Relaxed surfaces of NbPO5 (Pnma)

Miller indices refer to the conventional cell with roughly a = 11.3 Å, b = 5.3 Å, c = 6.6 Å. A slab's termination, or an adsorbate's site, needn't be the most stable one. Unless it was free, the lattice is the bulk crystal's, which may come from another functional.

A (100) slab (4 Nb, 20 O and 4 P atoms), relaxed in r2SCAN:
28
Lattice="5.3728 0 0 0 6.7249 0 0 0 26.9156" pbc="T T F"
O 1.343 3.326 7.374
P 1.343 3.633 8.789
O 0.078 4.436 9.306
O 2.609 4.436 9.306
O 1.343 2.388 9.759
Nb 4.03 5.388 10.199
O 2.734 0.06 10.501
O 5.325 0.06 10.501
Nb 1.343 1.127 11.19
O 4.03 4.458 11.825
O 2.764 2.322 12.153
O 5.295 2.322 12.153
P 4.03 3.038 12.557
O 1.343 0.009 12.875
O 4.03 3.371 14.04
P 1.343 6.401 14.358
O 0.077 5.685 14.763
O 2.609 5.685 14.763
O 1.343 1.096 15.091
Nb 4.03 4.489 15.726
O 0.048 3.422 16.414
O 2.639 3.422 16.414
Nb 1.343 2.026 16.716
O 4.03 5.751 17.157
O 2.764 1.073 17.61
O 5.295 1.073 17.61
P 4.03 0.27 18.127
O 4.03 6.689 19.542

A (101) slab (8 Nb, 40 O and 8 P atoms), relaxed in r2SCAN with the first 20 atoms held:
56
Lattice="5.3728 0 0 0 13.1818 0 0 0 26.3478" pbc="T T F"
P 4.03 10.331 11.33
O 4.03 4.915 11.716
Nb 4.03 6.894 11.842
O 4.03 8.858 11.766
O 2.771 10.998 11.864
O 5.288 10.998 11.864
O 4.03 2.463 12.097
Nb 1.343 12.267 12.564
O 0 0.271 13.174
O 2.686 0.271 13.174
O 0 6.862 13.174
O 2.686 6.862 13.174
Nb 4.03 1.456 13.784
O 1.343 11.26 14.251
O 0.085 2.725 14.483
O 2.602 2.725 14.483
Nb 1.343 6.829 14.506
O 1.343 4.865 14.582
O 1.343 8.808 14.632
P 1.343 3.392 15.017
O 3.94 10.99 6.874
O 1.568 3.497 7.219
Nb 4.348 11.629 8.37
O 0.758 12.401 8.366
O 1.309 8.186 8.678
O 1.317 1.589 8.941
Nb 1.599 3.716 8.894
O 1.427 5.601 8.853
O 3.097 12.998 8.91
P 1.618 0.179 9.25
P 1.342 7.03 9.578
O 3.305 3.381 9.847
O 4.029 10.366 9.771
O 0.297 3.494 10.47
O 0.075 6.87 10.454
O 2.592 6.949 10.489
O 1.363 13.025 10.718
P 4.265 3.586 11.036
P 1.579 10.137 15.311
O 4.049 0.698 15.63
O 5.278 6.774 15.859
O 2.761 6.853 15.894
O 2.983 10.229 15.877
O 0.619 10.342 16.501
O 1.342 3.357 16.577
P 4.028 6.693 16.77
P 4.305 0.362 17.097
O 0.41 0.725 17.438
O 4.003 12.134 17.407
O 4.114 8.122 17.495
Nb 4.285 10.007 17.454
O 3.996 5.537 17.669
O 3.445 1.322 17.982
Nb 1.661 2.094 17.978
O 4.254 10.226 19.128
O 1.254 2.733 19.473
